Relaxed point defects in MnTa3Ru4 (P4/mmm)

Each is one defect in a periodic cell, named by the atoms that it adds and removes. Nearby atoms may have rearranged, and its site needn't be the most stable one. Unless it was free, the lattice is the bulk crystal's, which may come from another functional.

One Ta vacancy (Mn8Ru32Ta23, net moment 38.6 μB), relaxed in r2SCAN:
63
Lattice="0 8.8487 -6.2446 8.8487 0 -6.2446 0 -8.8487 -6.2446" pbc="T T T"
Ru 8.846 -2.209 -17.153
Ru 6.639 -0.003 -17.153
Ta 6.657 2.212 -15.612
Ru 8.846 -2.209 -14.07
Ru 6.639 -0.003 -14.07
Ru 8.84 2.212 -14.057
Ta 6.637 -2.212 -12.489
Mn 0.003 0.003 -12.486
Mn 4.421 0.003 -12.486
Ta 6.637 2.212 -12.489
Mn 4.421 4.421 -12.486
Ta 2.212 2.212 -12.386
Ru 4.418 -6.637 -10.91
Ru 8.84 -6.637 -10.922
Ru 2.212 -4.431 -10.91
Ru 6.639 -4.422 -10.909
Ru 4.427 -2.209 -10.909
Ru 8.846 -2.215 -10.909
Ru 2.212 -0.008 -10.922
Ru 6.634 -0.003 -10.909
Ru 4.433 2.212 -10.922
Ru 6.634 4.427 -10.909
Ru 4.427 6.634 -10.909
Ta 4.428 -4.421 -9.367
Ta 2.212 -2.192 -9.367
Ta 6.637 -2.212 -9.367
Ta 8.845 -0.003 -9.367
Ta 0.076 0.076 -9.367
Ta 4.348 0.076 -9.367
Ta 6.616 2.212 -9.367
Ta 0.076 4.348 -9.367
Ta 4.348 4.348 -9.367
Ta 8.845 4.428 -9.367
Ta 2.212 6.616 -9.367
Ta 6.637 6.637 -9.367
Ta 4.428 8.845 -9.367
Ru 4.418 -6.637 -7.824
Ru 2.212 -4.431 -7.824
Ru 6.639 -4.422 -7.825
Ru 4.427 -2.209 -7.825
Ru 8.846 -2.215 -7.825
Ru 2.212 -0.008 -7.812
Ru 6.634 -0.003 -7.825
Ru 4.433 2.212 -7.812
Ru 2.212 4.433 -7.812
Ru 6.634 4.427 -7.825
Ru 4.427 6.634 -7.825
Ta 2.212 2.212 -6.348
Mn 0.003 -4.427 -6.241
Ta 2.212 -2.212 -6.245
Ta 6.637 -2.212 -6.245
Mn 0.003 0.003 -6.248
Mn 4.421 0.003 -6.248
Ta 6.637 2.212 -6.245
Mn 0.003 4.421 -6.248
Mn 4.421 4.421 -6.248
Ta 2.212 6.637 -6.245
Ru 2.212 -4.416 -4.677
Ru 2.212 0.007 -4.666
Ru 0.007 2.212 -4.666
Ta 2.212 2.212 -3.122
Ru 2.212 0.007 -1.579
Ru 0.007 2.212 -1.579

One Mn vacancy (Mn7Ru32Ta24, net moment 34.1 μB), relaxed in r2SCAN:
63
Lattice="0 8.8487 -6.2446 8.8487 0 -6.2446 0 -8.8487 -6.2446" pbc="T T T"
Ru 6.639 0 -14.062
Ta 6.638 -2.211 -12.489
Mn 4.42 0 -12.489
Ta 6.638 2.211 -12.489
Ru 4.421 -6.635 -10.918
Ru 2.214 -4.427 -10.918
Ru 6.635 -4.421 -10.918
Ru 4.427 -2.214 -10.918
Ru 2.196 0 -10.938
Ru 6.639 0 -10.917
Ru 4.427 2.214 -10.918
Ru 2.214 4.427 -10.918
Ru 6.635 4.421 -10.918
Ru 4.421 6.635 -10.918
Ta 6.646 -6.646 -9.381
Ta 4.424 -4.424 -9.367
Ta 2.203 -2.203 -9.381
Ta 6.646 -2.203 -9.353
Ta 0 0 -9.405
Ta 4.424 0 -9.367
Ta 2.203 2.203 -9.381
Ta 6.646 2.203 -9.353
Ta 4.424 4.424 -9.367
Ta 6.646 6.646 -9.381
Ru 4.427 -6.635 -7.816
Ru 2.214 -4.421 -7.816
Ru 6.635 -4.427 -7.816
Ru 0 -2.21 -7.817
Ru 4.421 -2.214 -7.816
Ru 2.21 0 -7.817
Ru 6.652 0 -7.795
Ru 0 2.21 -7.817
Ru 4.421 2.214 -7.816
Ru 2.214 4.421 -7.816
Ru 6.635 4.427 -7.816
Ru 4.427 6.635 -7.816
Ta 2.192 -6.657 -6.245
Mn 0 -4.429 -6.245
Mn 4.424 -4.424 -6.245
Ta 2.211 -2.211 -6.245
Ta 6.657 -2.192 -6.245
Mn 0 0 -6.245
Mn 4.429 0 -6.245
Ta 2.211 2.211 -6.245
Ta 6.657 2.192 -6.245
Mn 0 4.429 -6.245
Mn 4.424 4.424 -6.245
Ta 2.192 6.657 -6.245
Ru 0 -6.652 -4.694
Ru 0 -2.21 -4.672
Ru 2.21 0 -4.672
Ru 6.652 0 -4.694
Ru 0 2.21 -4.672
Ru 0 6.652 -4.694
Ta 0 -4.424 -3.122
Ta 2.203 -2.203 -3.109
Ta 0 0 -3.084
Ta 4.424 0 -3.122
Ta 2.203 2.203 -3.109
Ta 0 4.424 -3.122
Ru 0 -2.196 -1.551
Ru 2.196 0 -1.551
Ru 0 2.196 -1.551

One Ru vacancy (Mn8Ru31Ta24, net moment 38.2 μB), relaxed in r2SCAN:
63
Lattice="0 8.8487 -6.2446 8.8487 0 -6.2446 0 -8.8487 -6.2446" pbc="T T T"
Ru 6.62 0.005 -17.151
Ta 6.709 2.212 -15.654
Ta 6.641 -2.207 -15.611
Ru 6.65 -4.423 -14.058
Ru 6.626 -0.001 -14.057
Ta 6.64 -2.214 -12.49
Mn 4.419 0.002 -12.491
Ta 6.626 2.212 -12.51
Ta 6.712 -6.637 -12.434
Ta 2.137 2.212 -12.434
Ru 4.42 -6.637 -10.919
Ru 2.212 -4.425 -10.92
Ru 6.62 -4.43 -10.906
Ru 0 -2.203 -10.931
Ru 4.424 -2.212 -10.916
Ru 2.229 0.005 -10.906
Ru 6.637 0.001 -10.92
Ru 4.429 2.212 -10.919
Ru 2.229 4.419 -10.906
Ru 6.637 4.424 -10.92
Ru 4.424 6.637 -10.916
Ta 4.426 -8.838 -9.361
Ta 4.426 -4.435 -9.361
Ta 2.208 -2.207 -9.366
Ta 6.641 -2.217 -9.366
Ta 0 0.043 -9.401
Ta 4.422 0.01 -9.361
Ta 2.14 2.212 -9.409
Ta 6.64 2.212 -9.364
Ta 4.422 4.414 -9.361
Ru 4.397 -6.637 -7.814
Ru 2.199 -4.423 -7.814
Ru 6.626 -4.423 -7.813
Ru 0 -2.198 -7.828
Ru 4.424 -2.212 -7.818
Ru 2.222 -0.001 -7.813
Ru 6.65 -0.002 -7.814
Ru 0 2.212 -7.826
Ru 4.452 2.212 -7.814
Ru 2.222 4.425 -7.813
Ru 4.424 6.637 -7.818
Mn 0 -0.001 -6.254
Ta 2.223 2.212 -6.265
Mn 0 4.426 -6.254
Mn 0 -8.762 -6.188
Mn 0 -4.511 -6.188
Mn 4.419 -4.426 -6.247
Ta 2.209 -2.214 -6.245
Ta 6.64 -2.21 -6.245
Mn 4.43 0.002 -6.247
Mn 4.43 4.423 -6.247
Ta 2.209 6.638 -6.245
Ru 0 -2.222 -4.686
Ru 2.212 0.001 -4.675
Ru 0 2.212 -4.689
Ta 0 -4.467 -3.157
Ta 2.208 -2.217 -3.122
Ta 0 -0.007 -3.132
Ta 2.209 2.212 -3.119
Ta 0 4.432 -3.132
Ru 0 -2.226 -1.583
Ru 2.199 -0.002 -1.569
Ru 0 2.212 -1.608
